Relaxed structures: Im-3m Na(110) on Pm-3m ScRh3(110)

11 cells of Na(110) on 6 of ScRh3(110), with [1-13] along [1-11]; the film is strained by −2.9% and −2.9% in the plane and +2.4% along its normal. The learned potential PET-MAD placed the film on the substrate, for up to three pairs of terminations. DFT then relaxed up to 6 Å on each side of the interface, with the rest of the substrate held and the rest of the film rigid, and the same atoms of each slab alone.

The interface (Na44Rh90Sc30), relaxed in r2SCAN+rVV10:
164
Lattice="3.8909 5.5025 0 -15.5634 11.005 0 0 0 38.4" pbc="T T F"
Sc -3.885 2.753 7.638
Sc 0.005 2.753 7.638
Sc -11.667 8.255 7.638
Sc -7.776 8.255 7.638
Sc -3.885 8.255 7.638
Sc -11.667 13.758 7.638
Rh -7.777 5.499 7.671
Rh -3.886 5.499 7.671
Rh 0.005 5.499 7.671
Rh -15.559 11.002 7.671
Rh -11.668 11.002 7.671
Rh -7.777 11.002 7.671
Rh -5.834 4.136 8.907
Rh -1.943 4.136 8.907
Rh 1.948 4.136 8.907
Rh -5.834 6.864 8.906
Rh -1.943 6.864 8.906
Rh 1.948 6.864 8.906
Rh -13.616 9.638 8.907
Rh -9.725 9.638 8.907
Rh -5.834 9.638 8.907
Rh -13.616 12.366 8.906
Rh -9.725 12.366 8.906
Rh -5.834 12.366 8.906
Sc 0 0.001 10.325
Rh -3.888 2.75 10.258
Rh 0.002 2.75 10.258
Sc -7.781 5.504 10.325
Sc -3.891 5.504 10.325
Sc 0 5.504 10.325
Rh -11.67 8.252 10.258
Rh -7.779 8.252 10.258
Rh -3.888 8.252 10.258
Sc -11.672 11.006 10.325
Sc -7.781 11.006 10.325
Rh -11.67 13.755 10.258
Rh -1.945 1.377 11.661
Rh -1.946 4.119 11.66
Rh 1.945 4.119 11.66
Rh -9.727 6.88 11.661
Rh -5.836 6.88 11.661
Rh -1.945 6.88 11.661
Rh -9.727 9.622 11.66
Rh -5.837 9.622 11.66
Rh -1.946 9.622 11.66
Rh -13.618 12.382 11.661
Rh -9.727 12.382 11.661
Rh -9.727 15.124 11.66
Rh 0 0 13.033
Sc -3.891 2.751 13.033
Sc 0 2.751 13.033
Rh -7.782 5.503 13.033
Rh -3.891 5.503 13.033
Rh 0 5.503 13.033
Sc -11.673 8.254 13.033
Sc -7.782 8.254 13.033
Sc -3.891 8.254 13.033
Rh -11.673 11.005 13.033
Rh -7.782 11.005 13.033
Sc -11.673 13.756 13.033
Rh -1.945 1.376 14.409
Rh -5.836 4.127 14.409
Rh -1.945 4.127 14.409
Rh 1.945 4.127 14.409
Rh -9.727 6.878 14.409
Rh -5.836 6.878 14.409
Rh -1.945 6.878 14.409
Rh -13.618 9.629 14.409
Rh -9.727 9.629 14.409
Rh -5.836 9.629 14.409
Rh -13.618 12.381 14.409
Rh -9.727 12.381 14.409
Rh -3.883 2.758 15.748
Rh -3.883 8.263 15.745
Rh -7.79 13.747 15.745
Rh -11.68 13.751 15.749
Rh 0.001 2.752 15.751
Sc -7.778 5.508 15.826
Sc -3.883 5.513 15.81
Sc 0.007 5.506 15.809
Sc 3.886 5.502 15.809
Rh -7.783 8.253 15.76
Sc -11.681 10.995 15.808
Sc -7.787 10.999 15.82
Rh -1.94 1.39 17.131
Rh -5.813 4.139 17.128
Rh -1.934 4.125 17.126
Rh 1.944 4.115 17.129
Rh -9.731 6.883 17.131
Rh -5.825 6.904 17.129
Rh -1.925 6.899 17.123
Rh -9.742 9.602 17.129
Rh -5.838 9.621 17.127
Rh -13.627 12.386 17.128
Rh -9.751 12.37 17.125
Rh -9.748 15.114 17.123
Sc -3.839 8.285 18.436
Sc -7.838 13.728 18.438
Sc -3.872 2.769 18.463
Sc 0.003 2.756 18.474
Sc -7.788 8.25 18.482
Sc -11.685 13.741 18.468
Rh -3.847 5.532 18.607
Rh 0.008 5.519 18.603
Rh 3.885 5.494 18.61
Rh -11.711 10.979 18.603
Rh -7.819 10.969 18.639
Rh -7.749 5.536 18.662
Rh -1.933 1.438 19.808
Rh -1.932 4.119 19.803
Rh 1.941 4.079 19.804
Rh -5.79 4.186 19.798
Rh -5.759 7.006 19.777
Rh -1.92 7.013 19.804
Rh -9.805 9.49 19.782
Rh -5.794 9.614 19.757
Rh -9.765 12.32 19.796
Rh -13.63 12.391 19.804
Rh -5.893 12.377 19.767
Rh -9.755 15.028 19.809
Na -0.041 5.582 21.546
Na 3.845 5.449 21.599
Na -3.811 5.781 21.589
Na -11.729 10.788 21.585
Na -7.796 10.185 21.675
Na -3.852 2.907 21.803
Na -7.761 6.57 21.752
Na -3.876 8.818 21.822
Na -7.862 13.309 21.788
Na -11.633 13.628 21.801
Na 0.081 2.777 21.862
Na -9.796 11.229 24.743
Na -2.227 3.782 24.809
Na -1.703 7.636 24.792
Na -13.072 9.674 24.782
Na 0.977 5.287 24.871
Na -4.931 6.123 24.886
Na -7.243 8.717 24.914
Na -6.505 12.713 24.899
Na 0.164 1.181 25.06
Na -4.154 10.196 25.068
Na -12.354 13.68 25.064
Na 0.478 3.199 27.916
Na -5.181 4.199 27.916
Na -1.998 5.7 27.916
Na -7.657 6.7 27.916
Na 1.186 7.2 27.916
Na -4.474 8.201 27.916
Na -10.133 9.201 27.916
Na -6.95 10.702 27.916
Na -12.609 11.703 27.916
Na -9.426 13.203 27.916
Na -11.902 15.704 27.916
Na 0.128 1.201 30.866
Na -2.348 3.702 30.866
Na 0.835 5.203 30.866
Na -4.824 6.203 30.866
Na -1.641 7.704 30.866
Na -7.3 8.704 30.866
Na -12.96 9.705 30.866
Na -4.117 10.205 30.866
Na -9.776 11.205 30.866
Na -6.593 12.706 30.866
Na -12.252 13.707 30.866

The strained slab of Im-3m Na(110) alone (Na44), relaxed in r2SCAN+rVV10:
44
Lattice="3.8909 5.5025 0 -15.5634 11.005 0 0 0 22.4" pbc="T T F"
Na 0.48 3.214 6.755
Na -5.18 4.215 6.755
Na -1.996 5.715 6.755
Na -7.656 6.716 6.755
Na 1.187 7.216 6.755
Na -4.472 8.217 6.755
Na -10.132 9.217 6.755
Na -6.948 10.718 6.755
Na -12.608 11.718 6.755
Na -9.424 13.219 6.755
Na -11.9 15.72 6.755
Na 0.123 1.211 9.71
Na -2.353 3.712 9.71
Na 0.83 5.213 9.71
Na -4.829 6.213 9.71
Na -1.646 7.714 9.71
Na -7.305 8.714 9.71
Na -12.965 9.715 9.71
Na -4.122 10.215 9.71
Na -9.781 11.215 9.71
Na -6.598 12.716 9.71
Na -12.257 13.717 9.71
Na 0.478 3.207 12.696
Na -5.181 4.207 12.696
Na -1.998 5.708 12.696
Na -7.657 6.708 12.696
Na 1.186 7.209 12.696
Na -4.474 8.209 12.696
Na -10.133 9.209 12.696
Na -6.95 10.71 12.696
Na -12.609 11.711 12.696
Na -9.426 13.211 12.696
Na -11.902 15.712 12.696
Na 0.128 1.209 15.645
Na -2.348 3.71 15.645
Na 0.835 5.211 15.645
Na -4.824 6.211 15.645
Na -1.641 7.712 15.645
Na -7.3 8.712 15.645
Na -12.96 9.713 15.645
Na -4.117 10.213 15.645
Na -9.776 11.213 15.645
Na -6.593 12.714 15.645
Na -12.252 13.715 15.645

The interface (Na44Rh90Sc30), relaxed in r2SCAN+rVV10:
164
Lattice="3.8909 5.5025 0 -15.5634 11.005 0 0 0 38.4" pbc="T T F"
Rh -1.946 1.411 7.453
Rh -1.944 4.089 7.453
Rh 1.947 4.089 7.453
Rh -9.728 6.914 7.453
Rh -5.837 6.914 7.453
Rh -1.946 6.914 7.453
Rh -9.725 9.591 7.453
Rh -5.835 9.591 7.453
Rh -1.944 9.591 7.453
Rh -13.618 12.416 7.453
Rh -9.728 12.416 7.453
Rh -9.725 15.094 7.453
Rh -3.89 2.753 8.647
Rh 0.001 2.753 8.647
Rh -11.672 8.255 8.647
Rh -7.781 8.255 8.647
Rh -3.89 8.255 8.647
Rh -11.672 13.758 8.647
Sc 0.003 0.005 8.689
Sc -7.779 5.507 8.689
Sc -3.888 5.507 8.689
Sc 0.003 5.507 8.689
Sc -11.67 11.009 8.689
Sc -7.779 11.009 8.689
Rh -5.835 4.144 10.067
Rh -1.944 4.144 10.067
Rh 1.946 4.144 10.067
Rh -5.835 6.864 10.066
Rh -1.944 6.864 10.066
Rh 1.947 6.864 10.066
Rh -13.617 9.647 10.067
Rh -9.726 9.647 10.067
Rh -5.835 9.647 10.067
Rh -13.616 12.366 10.066
Rh -9.726 12.366 10.066
Rh -5.835 12.366 10.066
Rh 0.001 0.002 11.444
Sc -3.889 2.757 11.426
Sc 0.001 2.757 11.426
Rh -7.781 5.504 11.444
Rh -3.89 5.505 11.444
Rh 0.001 5.505 11.444
Sc -11.671 8.259 11.426
Sc -7.78 8.259 11.426
Sc -3.889 8.259 11.426
Rh -11.672 11.007 11.444
Rh -7.781 11.007 11.444
Sc -11.671 13.762 11.426
Rh -1.945 1.376 12.804
Rh -5.836 4.127 12.804
Rh -1.945 4.127 12.804
Rh 1.945 4.127 12.804
Rh -9.727 6.878 12.804
Rh -5.836 6.878 12.804
Rh -1.945 6.878 12.804
Rh -13.618 9.629 12.804
Rh -9.727 9.629 12.804
Rh -5.836 9.629 12.804
Rh -13.618 12.381 12.804
Rh -9.727 12.381 12.804
Sc 0 0 14.18
Rh -3.891 2.751 14.18
Rh 0 2.751 14.18
Sc -7.782 5.503 14.18
Sc -3.891 5.503 14.18
Sc 0 5.503 14.18
Rh -11.673 8.254 14.18
Rh -7.782 8.254 14.18
Rh -3.891 8.254 14.18
Sc -11.673 11.005 14.18
Sc -7.782 11.005 14.18
Rh -11.673 13.756 14.18
Rh -1.944 1.39 15.543
Rh -1.946 4.115 15.543
Rh -5.832 6.899 15.55
Rh -5.837 4.128 15.552
Rh 1.948 4.124 15.556
Rh -9.727 6.88 15.556
Rh -1.947 6.883 15.554
Rh -9.726 9.628 15.557
Rh -5.835 9.617 15.553
Rh -13.616 12.38 15.553
Rh -9.728 12.394 15.554
Rh -9.729 15.113 15.55
Sc 0.033 2.753 16.911
Rh -7.778 5.507 16.899
Rh -3.891 5.51 16.902
Rh 0 5.503 16.898
Sc -11.643 8.252 16.917
Sc -7.81 8.256 16.92
Sc -3.856 8.262 16.935
Sc -0.032 8.255 16.912
Rh -11.673 11.004 16.905
Rh -7.781 11.006 16.912
Sc -11.705 13.751 16.931
Rh -11.671 16.502 16.905
Rh -1.956 4.132 18.245
Rh 1.954 6.87 18.245
Rh -5.826 6.895 18.264
Rh -5.835 9.618 18.285
Rh -9.725 12.396 18.287
Rh -9.734 15.117 18.261
Rh 1.935 4.087 18.388
Rh -9.732 6.92 18.383
Rh -1.933 6.924 18.384
Rh -9.721 9.592 18.382
Rh -1.925 9.593 18.383
Rh -13.633 12.423 18.38
Sc -3.889 10.984 19.448
Sc -3.901 5.531 19.474
Sc -0.007 5.503 19.46
Sc -11.679 11.029 19.461
Sc -7.782 11.002 19.483
Sc -11.653 16.49 19.479
Rh -3.719 2.748 19.618
Rh -0.171 2.749 19.613
Rh -7.65 8.229 19.635
Rh -7.895 13.793 19.629
Rh -3.972 8.254 19.674
Rh -11.585 13.759 19.665
Na -9.716 8.216 21.54
Na -1.615 8.902 21.612
Na -13.888 13.301 21.607
Na -5.891 9.581 21.803
Na -9.508 12.565 21.789
Na -1.788 4.197 21.856
Na 1.799 6.67 21.892
Na -6.908 6.538 22.283
Na -3.756 7.038 22.431
Na -11.438 14.981 22.415
Na -12.173 10.259 22.491
Na -9.144 10.225 24.786
Na -6.019 11.865 24.829
Na 1.402 4.294 24.928
Na -1.047 6.777 24.881
Na -4.271 5.142 25.117
Na -3.569 9.394 25.056
Na -14.841 11.402 25.118
Na -11.661 12.726 25.14
Na -1.754 2.78 25.208
Na -6.646 7.844 25.329
Na -8.545 14.186 25.34
Na 1.062 2.279 28.113
Na -4.597 3.279 28.113
Na -1.413 4.78 28.113
Na -7.073 5.78 28.113
Na 1.77 6.281 28.113
Na -3.889 7.281 28.113
Na -9.549 8.281 28.113
Na -6.365 9.782 28.113
Na -12.025 10.783 28.113
Na -8.841 12.283 28.113
Na -11.318 14.784 28.113
Na -1.764 2.782 31.063
Na 1.419 4.283 31.063
Na -4.24 5.283 31.063
Na -1.057 6.784 31.063
Na -6.716 7.784 31.063
Na -12.376 8.785 31.063
Na -3.533 9.285 31.063
Na -9.192 10.286 31.063
Na -14.852 11.286 31.063
Na -6.009 11.786 31.063
Na -11.668 12.787 31.063
